Relaxed structures: Pnma YF3(010) on Pnma BaCu2S2(100)

3 cells of YF3(010) on 2 of BaCu2S2(100), with [101] along [010]; the film is strained by +4.3% and −4.5% in the plane and +0.3% along its normal. The learned potential PET-MAD placed the film on the substrate, for up to three pairs of terminations. DFT then relaxed up to 6 Å on each side of the interface, with the rest of the substrate held and the rest of the film rigid, and the same atoms of each slab alone.

The interface (20 Ba, 40 Cu, 108 F, 40 S and 36 Y atoms), relaxed in r2SCAN+rVV10:
244
Lattice="8.0061 0 0 0 10.3203 0 0 0 57.6" pbc="T T F"
Cu 3 0.571 7.228
Cu 7.003 0.571 7.228
S 1 1.627 7.458
S 5.003 1.627 7.458
Cu 2.996 6.444 7.635
Cu 6.999 6.444 7.635
S 3.004 8.588 7.83
S 7.007 8.588 7.83
Cu 1.001 3.749 8.244
Cu 5.004 3.749 8.244
Cu 1.001 9.752 8.403
Cu 5.004 9.752 8.403
S 3.003 4.676 8.895
S 7.006 4.676 8.895
Ba 0.996 6.991 9.965
Ba 4.999 6.991 9.965
Ba 3.001 1.757 10.082
Ba 7.005 1.757 10.082
S 1 9.885 10.862
S 5.003 9.885 10.862
Cu 3.001 4.66 11.521
Cu 7.004 4.66 11.521
Cu 3.001 9.134 11.757
Cu 7.004 9.134 11.757
S 1.001 3.432 12.079
S 5.004 3.432 12.079
S 3.002 6.888 12.435
S 7.005 6.888 12.435
Cu 1.001 1.164 12.769
Cu 5.004 1.164 12.769
Cu 1.001 5.613 13.011
Cu 5.004 5.613 13.011
S 3.002 0.418 13.702
S 7.005 0.418 13.702
Ba 1.001 8.495 14.464
Ba 5.004 8.495 14.464
Ba 3.002 3.335 14.644
Ba 7.005 3.335 14.644
S 1.001 5.578 15.407
S 5.004 5.578 15.407
Cu 3.002 0.453 16.098
Cu 7.005 0.453 16.098
Cu 3.002 6.324 16.339
Cu 7.005 6.324 16.339
S 1.001 1.728 16.673
S 5.004 1.728 16.673
S 3.002 8.592 17.029
S 7.005 8.592 17.029
Cu 1.001 3.996 17.364
Cu 5.004 3.996 17.364
Cu 1.001 9.867 17.605
Cu 5.004 9.867 17.605
S 3.002 4.742 18.296
S 7.005 4.742 18.296
Ba 1.001 6.986 19.058
Ba 5.004 6.986 19.058
Ba 3.002 1.825 19.239
Ba 7.005 1.825 19.239
S 1.001 9.902 20.001
S 5.004 9.902 20.001
Cu 3.002 4.707 20.692
Cu 7.005 4.707 20.692
Cu 3.002 9.156 20.933
Cu 7.005 9.156 20.933
S 1.001 3.432 21.268
S 5.004 3.432 21.268
S 3.002 6.888 21.624
S 7.005 6.888 21.624
Cu 1.001 1.164 21.958
Cu 5.004 1.164 21.958
Cu 1.001 5.613 22.199
Cu 5.004 5.613 22.199
S 3.002 0.418 22.89
S 7.005 0.418 22.89
Ba 0.998 8.479 23.644
Ba 5.003 8.481 23.644
Ba 3.005 3.331 23.844
Ba 7.013 3.335 23.854
S 1.015 5.57 24.567
S 5.009 5.573 24.573
Cu 2.984 0.411 25.269
Cu 6.992 0.417 25.275
Cu 3.009 6.278 25.534
Cu 7.029 6.28 25.543
S 0.988 1.651 25.889
S 4.994 1.653 25.874
S 2.993 8.549 26.228
S 7.008 8.551 26.225
Cu 1.025 3.893 26.616
Cu 5.014 3.908 26.571
Cu 0.973 9.782 26.808
Cu 4.993 9.786 26.793
S 7.026 4.674 27.394
S 3.028 4.651 27.451
Ba 5.056 6.904 28.208
Ba 1.066 6.895 28.278
Ba 2.994 1.738 28.363
Ba 6.936 1.776 28.426
S 0.955 9.938 29.192
S 4.961 9.869 29.175
F 3.113 7.302 29.91
F 7.094 7.28 29.908
F 4.701 2.271 30.499
F 7.492 3.358 30.592
F 1.502 5.485 30.726
F 5.25 5.644 30.889
F 1.82 1.809 31.339
F 6.805 1.056 31.543
Y 4.795 0.15 31.696
Y 0.746 10.193 31.728
F 4.764 8.211 31.803
Y 5.675 3.602 31.892
Y 3.138 6.61 31.879
F 1.004 7.905 31.924
Y 1.212 3.772 32
F 3.462 4.307 31.986
Y 6.772 7.11 31.953
F 7.336 5.074 32.382
F 2.772 9.939 32.584
F 6.91 9.184 32.745
F 4.536 1.999 33.078
F 7.662 2.787 33.236
F 1.665 5.548 33.315
F 5.058 6.258 33.283
F 0.366 0.453 34.037
F 2.13 3.079 34.008
F 2.874 7.554 33.979
F 4.925 9.996 34.039
F 5.543 3.966 34.107
F 7.441 6.962 34.166
F 2.707 1.025 35.275
F 6.274 1.574 35.33
Y 0.44 2.353 35.316
Y 4.081 2.771 35.295
F 7.991 4.551 35.257
F 3.56 5.077 35.343
Y 3.224 9.246 35.325
Y 6.823 9.628 35.288
Y 5.806 5.805 35.35
Y 1.415 6.301 35.358
F 5.302 7.95 35.374
F 0.978 8.586 35.374
F 0.272 0.527 36.607
F 2.193 3.163 36.604
F 5.609 3.967 36.607
F 7.53 6.604 36.604
F 2.94 7.408 36.607
F 4.861 10.044 36.604
F 4.399 2.053 37.468
F 7.815 2.856 37.473
F 1.73 5.493 37.468
F 5.146 6.296 37.473
F 7.067 8.933 37.468
F 2.478 9.736 37.473
Y 4.183 0.226 38.753
F 6.411 0.946 38.753
F 1.99 1.522 38.752
Y 5.904 3.234 38.752
Y 1.514 3.666 38.753
F 3.742 4.386 38.753
F 7.327 4.962 38.752
Y 3.236 6.674 38.752
Y 6.851 7.106 38.753
F 1.073 7.826 38.753
F 4.659 8.402 38.752
Y 0.567 10.114 38.752
F 4.399 2.052 40.038
F 7.814 2.856 40.032
F 1.731 5.492 40.038
F 5.146 6.296 40.032
F 7.068 8.932 40.038
F 2.477 9.736 40.032
F 0.27 0.528 40.895
F 2.193 3.164 40.902
F 5.607 3.968 40.895
F 7.531 6.604 40.902
F 2.938 7.408 40.895
F 4.862 10.044 40.902
F 2.679 1.058 42.182
F 6.266 1.633 42.182
Y 0.487 2.353 42.181
Y 4.105 2.781 42.181
F 0.01 4.498 42.182
F 3.597 5.074 42.182
Y 5.824 5.793 42.181
Y 1.436 6.221 42.181
F 5.347 7.938 42.182
F 0.928 8.514 42.182
Y 3.156 9.233 42.181
Y 6.774 9.662 42.181
F 0.272 0.527 43.465
F 2.193 3.163 43.461
F 5.609 3.967 43.465
F 7.53 6.604 43.461
F 2.94 7.408 43.465
F 4.861 10.044 43.461
F 4.399 2.053 44.326
F 7.815 2.856 44.33
F 1.73 5.493 44.326
F 5.146 6.296 44.33
F 7.067 8.933 44.326
F 2.478 9.736 44.33
Y 4.178 0.225 45.613
F 6.41 0.955 45.626
F 1.978 1.524 45.586
Y 5.903 3.228 45.622
Y 1.509 3.666 45.613
F 3.741 4.395 45.626
F 7.315 4.964 45.586
Y 3.235 6.668 45.622
Y 6.846 7.106 45.613
F 1.072 7.835 45.626
F 4.647 8.404 45.586
Y 0.566 10.108 45.622
F 4.393 2.049 46.914
F 7.825 2.902 46.922
F 1.725 5.489 46.914
F 5.157 6.342 46.922
F 7.062 8.929 46.914
F 2.488 9.782 46.922
F 0.253 0.574 47.738
F 2.205 3.113 47.74
F 5.591 4.014 47.738
F 7.542 6.553 47.74
F 2.922 7.455 47.738
F 4.874 9.993 47.74
F 6.221 1.738 49.015
Y 4.068 2.863 49.047
F 3.553 5.178 49.015
Y 1.4 6.303 49.047
F 0.884 8.618 49.015
Y 6.737 9.743 49.047
Y 0.543 2.329 49.076
Y 5.881 5.769 49.076
Y 3.212 9.209 49.076
F 2.673 1.02 49.205
F 0.004 4.46 49.205
F 5.342 7.9 49.205
F 2.2 3.216 50.293
F 7.538 6.656 50.293
F 4.869 10.096 50.293
F 0.057 0.593 50.359
F 5.395 4.034 50.359
F 2.726 7.474 50.359

The strained slab of Pnma YF3(010) alone (108 F and 36 Y atoms), relaxed in r2SCAN+rVV10:
144
Lattice="8.0061 0 0 0 10.3203 0 0 0 33.6" pbc="T T F"
F 4.628 1.925 6.931
F 1.959 5.365 6.931
F 7.297 8.806 6.931
F 7.824 2.76 7
F 5.155 6.2 7
F 2.487 9.64 7
F 2.012 1.509 8.086
F 7.349 4.949 8.086
F 4.681 8.389 8.086
Y 4.138 0.199 8.208
Y 5.963 3.091 8.238
Y 1.469 3.639 8.208
Y 3.294 6.531 8.238
Y 6.806 7.079 8.208
Y 0.625 9.971 8.238
F 6.48 0.793 8.265
F 3.811 4.233 8.264
F 1.142 7.674 8.264
F 4.439 1.953 9.543
F 7.825 2.856 9.547
F 1.77 5.393 9.543
F 5.156 6.296 9.547
F 7.107 8.833 9.543
F 2.487 9.736 9.547
F 2.208 3.061 10.349
F 7.545 6.501 10.349
F 4.877 9.941 10.349
F 0.302 0.482 10.359
F 5.64 3.922 10.359
F 2.971 7.362 10.359
F 2.721 1.002 11.685
F 6.293 1.575 11.652
Y 0.522 2.299 11.665
Y 4.123 2.747 11.654
F 0.052 4.442 11.684
F 3.624 5.016 11.652
Y 5.86 5.739 11.665
Y 1.455 6.187 11.654
F 5.389 7.882 11.685
F 0.956 8.456 11.652
Y 3.191 9.179 11.665
Y 6.792 9.627 11.654
F 0.297 0.474 12.942
F 2.218 3.11 12.938
F 5.634 3.914 12.942
F 7.555 6.55 12.938
F 2.965 7.354 12.942
F 4.886 9.99 12.938
F 4.423 1.999 13.803
F 7.84 2.803 13.808
F 1.755 5.439 13.803
F 5.171 6.243 13.808
F 7.092 8.88 13.803
F 2.503 9.683 13.808
Y 4.207 0.172 15.087
F 6.436 0.892 15.087
F 2.015 1.469 15.086
Y 5.929 3.18 15.086
Y 1.539 3.612 15.087
F 3.767 4.332 15.087
F 7.352 4.909 15.086
Y 3.26 6.621 15.086
Y 6.876 7.053 15.087
F 1.098 7.772 15.087
F 4.684 8.349 15.086
Y 0.592 10.061 15.086
F 4.424 1.998 16.372
F 7.839 2.802 16.366
F 1.756 5.438 16.372
F 5.17 6.242 16.366
F 7.093 8.878 16.372
F 2.502 9.682 16.366
F 0.295 0.474 17.23
F 2.218 3.111 17.237
F 5.632 3.914 17.23
F 7.556 6.551 17.237
F 2.963 7.354 17.23
F 4.887 9.991 17.237
F 2.703 1.004 18.516
F 6.29 1.58 18.516
Y 0.512 2.3 18.515
Y 4.13 2.728 18.515
F 0.035 4.445 18.516
F 3.622 5.02 18.516
Y 5.849 5.74 18.515
Y 1.461 6.168 18.515
F 5.372 7.885 18.516
F 0.953 8.46 18.516
Y 3.181 9.18 18.515
Y 6.799 9.608 18.515
F 0.297 0.474 19.799
F 2.218 3.11 19.795
F 5.634 3.914 19.799
F 7.555 6.55 19.795
F 2.965 7.354 19.799
F 4.886 9.99 19.795
F 4.423 1.999 20.66
F 7.84 2.803 20.665
F 1.755 5.439 20.66
F 5.171 6.243 20.665
F 7.092 8.88 20.66
F 2.503 9.683 20.665
Y 4.202 0.172 21.948
F 2.003 1.47 21.921
Y 1.534 3.612 21.948
F 7.34 4.91 21.921
Y 6.871 7.052 21.948
F 4.671 8.35 21.921
F 6.434 0.901 21.96
Y 5.928 3.174 21.956
F 3.766 4.341 21.96
Y 3.259 6.614 21.956
F 1.097 7.781 21.96
Y 0.591 10.055 21.956
F 4.418 1.995 23.248
F 1.75 5.436 23.248
F 7.087 8.876 23.248
F 7.85 2.848 23.256
F 5.181 6.288 23.256
F 2.513 9.728 23.256
F 0.278 0.521 24.073
F 2.23 3.059 24.074
F 5.616 3.961 24.073
F 7.567 6.499 24.074
F 2.947 7.401 24.073
F 4.899 9.939 24.074
F 6.246 1.684 25.35
F 3.577 5.124 25.35
F 0.909 8.564 25.35
Y 0.568 2.275 25.411
Y 4.093 2.809 25.381
Y 5.906 5.715 25.411
Y 1.425 6.249 25.381
Y 3.237 9.156 25.411
Y 6.762 9.689 25.381
F 2.698 0.967 25.539
F 0.029 4.407 25.539
F 5.367 7.847 25.539
F 2.225 3.162 26.628
F 7.563 6.602 26.628
F 4.894 10.043 26.628
F 0.082 0.54 26.694
F 5.42 3.98 26.694
F 2.751 7.42 26.694

The interface (20 Ba, 40 Cu, 108 F, 40 S and 36 Y atoms), relaxed in r2SCAN+rVV10:
244
Lattice="8.0061 0 0 0 10.3203 0 0 0 57.6" pbc="T T F"
Ba 2.999 3.756 6.921
Ba 7.002 3.756 6.921
S 1 5.883 7.393
S 5.003 5.883 7.393
Cu 3 6.907 7.772
Cu 7.003 6.907 7.772
Cu 3.002 0.653 8.33
Cu 7.005 0.653 8.33
S 0.999 1.858 8.4
S 5.002 1.858 8.4
S 3.005 8.803 8.961
S 7.008 8.803 8.961
Cu 0.998 4.135 9.305
Cu 5.001 4.135 9.305
Cu 1.003 9.844 9.546
Cu 5.006 9.844 9.546
S 3.001 4.71 10.26
S 7.004 4.71 10.26
Ba 0.999 7.029 10.842
Ba 5.002 7.029 10.842
Ba 3.001 1.825 11.24
Ba 7.004 1.825 11.24
S 1.001 9.932 11.934
S 5.004 9.932 11.934
Cu 3.002 4.707 12.589
Cu 7.005 4.707 12.589
Cu 3.002 9.156 12.831
Cu 7.005 9.156 12.831
S 1.001 3.432 13.165
S 5.004 3.432 13.165
S 3.002 6.888 13.521
S 7.005 6.888 13.521
Cu 1.001 1.164 13.855
Cu 5.004 1.164 13.855
Cu 1.001 5.613 14.096
Cu 5.004 5.613 14.096
S 3.002 0.418 14.787
S 7.005 0.418 14.787
Ba 1.001 8.495 15.55
Ba 5.004 8.495 15.55
Ba 3.002 3.335 15.73
Ba 7.005 3.335 15.73
S 1.001 5.578 16.492
S 5.004 5.578 16.492
Cu 3.002 0.453 17.183
Cu 7.005 0.453 17.183
Cu 3.002 6.324 17.425
Cu 7.005 6.324 17.425
S 1.001 1.728 17.759
S 5.004 1.728 17.759
S 3.002 8.592 18.115
S 7.005 8.592 18.115
Cu 1.001 3.996 18.449
Cu 5.004 3.996 18.449
Cu 1.001 9.867 18.691
Cu 5.004 9.867 18.691
S 3.002 4.742 19.382
S 7.005 4.742 19.382
Ba 1.001 6.986 20.144
Ba 5.004 6.986 20.144
Ba 3.002 1.825 20.324
Ba 7.005 1.825 20.324
S 1.001 9.902 21.087
S 5.004 9.902 21.087
Cu 3.002 4.707 21.778
Cu 7.005 4.707 21.778
Cu 3.002 9.156 22.019
Cu 7.005 9.156 22.019
S 1.001 3.432 22.353
S 5.004 3.432 22.353
S 3.002 6.888 22.709
S 7.005 6.888 22.709
Cu 1.001 1.164 23.044
Cu 5.004 1.164 23.044
Cu 1.001 5.613 23.285
Cu 5.004 5.613 23.285
S 3 0.418 23.922
S 7.006 0.427 23.925
Ba 0.995 8.551 24.574
Ba 5.008 8.554 24.571
Ba 3.003 3.25 25.114
Ba 7 3.258 25.166
S 1.002 5.587 25.641
S 4.996 5.594 25.633
Cu 2.998 6.469 26.186
Cu 7.001 6.452 26.208
Cu 2.996 0.347 26.361
Cu 7.009 0.352 26.367
S 1.001 1.401 26.914
S 5 1.39 26.896
S 2.995 8.422 27.401
S 7.006 8.405 27.41
Cu 5.008 9.546 27.525
Cu 0.99 9.554 27.539
Cu 1.007 3.093 28.343
Cu 4.992 3.098 28.299
S 6.998 4.063 28.75
Ba 0.996 6.3 28.785
Ba 4.964 6.299 28.783
S 3.01 3.982 28.913
F 5.543 8.032 30.643
F 2.864 6.833 30.679
F 7.988 10.115 30.72
F 5.259 3.149 30.888
F 0.951 4.497 30.919
F 3.383 0.123 31.019
F 7.637 6.49 31.302
F 4.919 5.564 31.658
Y 6.92 4.382 31.836
F 2.823 2.583 31.933
Y 2.822 4.795 31.875
Y 1.338 0.91 32.032
F 7.397 2.145 31.974
Y 3.846 8.284 32.032
Y 7.369 8.469 32.044
Y 4.897 1.512 32.127
F 1.678 8.932 32.127
F 5.577 9.813 32.22
F 2.69 6.674 33.21
F 5.278 3.331 33.316
F 0.762 4.259 33.287
F 5.755 7.574 33.279
F 3.225 0.622 33.406
F 7.866 10.182 33.393
F 0.263 7.726 34.049
F 1.085 1.811 34.132
F 3.13 4.38 34.117
F 6.48 5.265 34.098
F 5.641 1.065 34.228
F 3.701 8.686 34.216
F 7.119 2.921 35.441
Y 1.35 3.635 35.398
Y 4.979 4.053 35.432
F 4.418 6.323 35.449
Y 6.615 7.051 35.418
Y 2.239 7.465 35.425
F 6.182 9.209 35.411
F 1.711 9.744 35.446
Y 3.962 0.183 35.499
Y 7.592 0.648 35.474
F 3.51 2.328 35.457
F 0.86 5.758 35.481
F 5.687 0.985 36.719
F 1.097 1.789 36.723
F 3.018 4.425 36.719
F 6.435 5.229 36.723
F 0.35 7.865 36.719
F 3.766 8.669 36.723
F 3.303 0.677 37.589
F 5.224 3.314 37.584
F 0.635 4.118 37.589
F 2.555 6.755 37.584
F 5.972 7.558 37.589
F 7.893 10.195 37.584
Y 1.392 1.055 38.867
Y 5.008 1.487 38.868
F 7.236 2.207 38.868
F 2.816 2.784 38.867
Y 6.73 4.495 38.867
Y 2.339 4.928 38.868
F 4.567 5.647 38.868
F 0.147 6.224 38.867
Y 4.061 7.936 38.867
Y 7.677 8.368 38.868
F 1.899 9.087 38.868
F 5.484 9.664 38.867
F 3.302 0.677 40.147
F 0.634 4.117 40.147
F 5.971 7.557 40.147
F 5.225 3.313 40.153
F 2.556 6.753 40.153
F 7.894 10.193 40.153
F 5.688 0.985 41.018
F 1.095 1.789 41.011
F 3.019 4.426 41.018
F 6.433 5.229 41.011
F 0.35 7.866 41.018
F 3.764 8.669 41.011
Y 3.981 0.174 42.296
Y 7.599 0.603 42.296
F 3.504 2.32 42.297
F 7.091 2.895 42.297
Y 1.313 3.614 42.296
Y 4.931 4.043 42.296
F 0.835 5.76 42.297
F 4.422 6.335 42.297
Y 6.65 7.055 42.296
Y 2.262 7.483 42.296
F 6.173 9.2 42.297
F 1.754 9.775 42.297
F 5.687 0.985 43.576
F 1.097 1.789 43.58
F 3.018 4.425 43.576
F 6.435 5.229 43.58
F 0.35 7.865 43.576
F 3.766 8.669 43.58
F 3.303 0.677 44.446
F 5.224 3.314 44.441
F 0.635 4.118 44.446
F 2.555 6.755 44.441
F 5.972 7.558 44.446
F 7.893 10.195 44.441
Y 1.391 1.049 45.737
Y 5.003 1.487 45.729
F 7.235 2.216 45.741
F 2.803 2.785 45.702
Y 6.729 4.489 45.737
Y 2.334 4.927 45.729
F 4.566 5.656 45.741
F 0.135 6.225 45.702
Y 4.06 7.929 45.737
Y 7.672 8.367 45.729
F 1.898 9.096 45.741
F 5.472 9.665 45.702
F 3.313 0.723 47.037
F 5.219 3.31 47.029
F 0.645 4.163 47.037
F 2.55 6.75 47.029
F 5.982 7.603 47.037
F 7.888 10.191 47.029
F 5.699 0.934 47.855
F 1.079 1.836 47.853
F 3.031 4.374 47.855
F 6.416 5.276 47.853
F 0.362 7.814 47.855
F 3.748 8.716 47.853
F 7.047 2.999 49.131
F 4.378 6.439 49.131
F 1.709 9.879 49.131
Y 4.038 0.15 49.192
Y 7.563 0.684 49.162
Y 1.369 3.59 49.192
Y 4.894 4.124 49.162
Y 6.706 7.03 49.192
Y 2.225 7.564 49.162
F 3.499 2.281 49.32
F 0.83 5.722 49.32
F 6.167 9.162 49.32
F 5.695 1.037 50.408
F 3.026 4.477 50.408
F 0.357 7.917 50.408
F 0.883 1.855 50.475
F 6.22 5.295 50.475
F 3.552 8.735 50.475

The interface (20 Ba, 40 Cu, 108 F, 40 S and 36 Y atoms), relaxed in r2SCAN+rVV10:
244
Lattice="8.0061 0 0 0 10.3203 0 0 0 57.6" pbc="T T F"
S 2.999 4.749 7.18
S 7.002 4.749 7.18
Ba 0.996 6.804 7.878
Ba 4.999 6.804 7.878
Ba 3.003 1.928 8.202
Ba 7.006 1.928 8.202
S 0.999 9.922 8.739
S 5.003 9.922 8.739
Cu 2.989 4.747 9.496
Cu 6.992 4.747 9.496
Cu 3.001 9.119 9.642
Cu 7.004 9.119 9.642
S 1.002 3.42 10.178
S 5.005 3.42 10.178
S 3.002 6.901 10.451
S 7.005 6.901 10.451
Cu 1.001 1.106 10.787
Cu 5.004 1.106 10.787
Cu 0.989 5.642 11.058
Cu 4.992 5.642 11.058
S 3.002 0.397 11.719
S 7.005 0.397 11.719
Ba 1 8.5 12.461
Ba 5.003 8.5 12.461
Ba 3.002 3.335 12.658
Ba 7.005 3.335 12.658
S 1.001 5.578 13.42
S 5.004 5.578 13.42
Cu 3.002 0.453 14.111
Cu 7.005 0.453 14.111
Cu 3.002 6.324 14.352
Cu 7.005 6.324 14.352
S 1.001 1.728 14.687
S 5.004 1.728 14.687
S 3.002 8.592 15.043
S 7.005 8.592 15.043
Cu 1.001 3.996 15.377
Cu 5.004 3.996 15.377
Cu 1.001 9.867 15.618
Cu 5.004 9.867 15.618
S 3.002 4.742 16.309
S 7.005 4.742 16.309
Ba 1.001 6.986 17.072
Ba 5.004 6.986 17.072
Ba 3.002 1.825 17.252
Ba 7.005 1.825 17.252
S 1.001 9.902 18.014
S 5.004 9.902 18.014
Cu 3.002 4.707 18.705
Cu 7.005 4.707 18.705
Cu 3.002 9.156 18.947
Cu 7.005 9.156 18.947
S 1.001 3.432 19.281
S 5.004 3.432 19.281
S 3.002 6.888 19.637
S 7.005 6.888 19.637
Cu 1.001 1.164 19.971
Cu 5.004 1.164 19.971
Cu 1.001 5.613 20.212
Cu 5.004 5.613 20.212
S 3.002 0.418 20.904
S 7.005 0.418 20.904
Ba 1.001 8.495 21.666
Ba 5.004 8.495 21.666
Ba 3.002 3.335 21.846
Ba 7.005 3.335 21.846
S 1.001 5.578 22.608
S 5.004 5.578 22.608
Cu 3.002 0.453 23.3
Cu 7.005 0.453 23.3
Cu 3.002 6.324 23.541
Cu 7.005 6.324 23.541
S 1.001 1.728 23.875
S 5.004 1.728 23.875
S 3.002 8.592 24.231
S 7.005 8.592 24.231
Cu 1.002 3.967 24.559
Cu 5.014 3.974 24.551
Cu 0.988 9.846 24.808
Cu 5.005 9.843 24.825
S 3.009 4.731 25.436
S 7.015 4.711 25.454
Ba 1.015 6.932 26.224
Ba 5.027 6.931 26.234
Ba 2.989 1.824 26.347
Ba 6.965 1.811 26.438
S 0.991 9.825 27.402
S 5.032 9.849 27.393
Cu 3.034 4.599 27.848
Cu 7.054 4.58 27.877
Cu 7.003 8.901 28.111
Cu 3.017 9.011 28.053
S 4.977 3.365 28.391
S 1.036 3.449 28.516
Cu 1.044 1.239 28.713
S 3.097 6.861 28.828
Cu 4.718 1.214 28.858
S 7.095 6.722 28.862
Cu 1.123 5.719 29.027
Cu 5.059 5.656 29.02
F 3.784 0.491 30.594
F 6 8.615 30.65
F 0.538 1.247 30.707
F 6.673 4.168 30.835
F 3.288 4.776 30.79
F 1.326 8.193 30.973
F 0.839 5.514 31.623
F 5.983 1.879 31.673
F 2.523 2.495 31.874
Y 0.379 3.263 31.857
F 5.203 6.109 31.87
Y 2.915 6.69 31.88
Y 7.341 7.287 31.877
Y 1.908 0.076 31.988
Y 4.757 3.732 31.968
F 3.557 8.786 31.995
Y 5.468 10.127 32.058
F 7.727 9.546 32.23
F 0.507 1.482 33.248
F 3.779 0.62 33.262
F 6.645 3.903 33.26
F 3.224 4.91 33.255
F 1.225 7.389 33.28
F 5.817 8.302 33.279
F 1.008 3.848 33.998
F 7.019 6.336 34.011
F 6.22 0.398 34.101
F 4.388 2.927 34.077
F 3.606 7.192 34.094
F 1.682 9.789 34.11
Y 0.174 0.675 35.375
Y 4.544 1.114 35.402
F 2.338 1.857 35.377
F 6.816 2.422 35.426
Y 2.877 4.128 35.359
Y 7.286 4.554 35.358
F 5.042 5.256 35.369
F 1.432 5.838 35.426
Y 5.526 7.527 35.366
Y 1.911 7.97 35.386
F 7.675 8.713 35.364
F 4.119 9.286 35.374
F 6.286 0.301 36.65
F 4.365 2.937 36.654
F 0.948 3.741 36.65
F 7.033 6.377 36.654
F 3.617 7.181 36.65
F 1.696 9.818 36.654
F 3.902 0.608 37.52
F 0.485 1.412 37.515
F 6.571 4.048 37.52
F 3.154 4.852 37.515
F 1.233 7.489 37.52
F 5.823 8.292 37.515
Y 1.991 0.231 38.799
F 6.083 1.943 38.799
F 2.497 2.519 38.799
Y 0.269 3.239 38.8
Y 4.66 3.671 38.799
F 0.746 5.383 38.799
F 5.166 5.959 38.799
Y 2.938 6.679 38.8
Y 7.328 7.111 38.799
F 3.414 8.823 38.799
F 7.835 9.399 38.799
Y 5.607 10.119 38.8
F 3.901 0.609 40.078
F 0.486 1.413 40.084
F 6.57 4.049 40.078
F 3.155 4.853 40.084
F 1.232 7.489 40.078
F 5.824 8.293 40.084
F 6.286 0.301 40.949
F 4.363 2.937 40.942
F 0.949 3.741 40.949
F 7.031 6.377 40.942
F 3.618 7.181 40.949
F 1.694 9.817 40.942
Y 0.192 0.683 42.227
Y 4.58 1.111 42.228
F 2.352 1.831 42.228
F 6.771 2.407 42.228
Y 2.861 4.123 42.227
Y 7.249 4.552 42.228
F 5.021 5.271 42.228
F 1.434 5.847 42.228
Y 5.529 7.564 42.227
Y 1.911 7.992 42.228
F 7.69 8.711 42.228
F 4.103 9.287 42.228
F 6.286 0.301 43.508
F 4.365 2.937 43.511
F 0.948 3.741 43.508
F 7.033 6.377 43.511
F 3.617 7.181 43.508
F 1.696 9.818 43.511
F 3.902 0.608 44.377
F 0.485 1.412 44.372
F 6.571 4.048 44.377
F 3.154 4.852 44.372
F 1.233 7.489 44.377
F 5.823 8.292 44.372
F 6.071 1.941 45.633
F 0.733 5.381 45.633
F 3.402 8.821 45.633
Y 1.99 0.237 45.669
F 2.496 2.51 45.672
Y 0.264 3.239 45.66
Y 4.659 3.677 45.669
F 5.165 5.95 45.672
Y 2.933 6.679 45.66
Y 7.327 7.117 45.669
F 7.834 9.39 45.672
Y 5.602 10.12 45.66
F 3.912 0.563 46.968
F 0.48 1.416 46.96
F 6.581 4.003 46.968
F 3.149 4.856 46.96
F 1.243 7.443 46.968
F 5.817 8.296 46.96
F 6.298 0.352 47.786
F 4.346 2.89 47.785
F 0.961 3.792 47.786
F 7.015 6.33 47.785
F 3.629 7.232 47.786
F 1.677 9.771 47.785
Y 0.155 0.602 49.094
Y 4.636 1.136 49.123
F 2.308 1.727 49.062
Y 2.824 4.042 49.094
Y 7.305 4.576 49.123
F 4.977 5.167 49.062
Y 5.493 7.482 49.094
Y 1.968 8.016 49.123
F 7.645 8.607 49.062
F 6.766 2.445 49.252
F 1.429 5.885 49.252
F 4.097 9.325 49.252
F 6.293 0.249 50.34
F 0.956 3.689 50.34
F 3.625 7.129 50.34
F 4.15 2.871 50.406
F 6.819 6.311 50.406
F 1.482 9.751 50.406
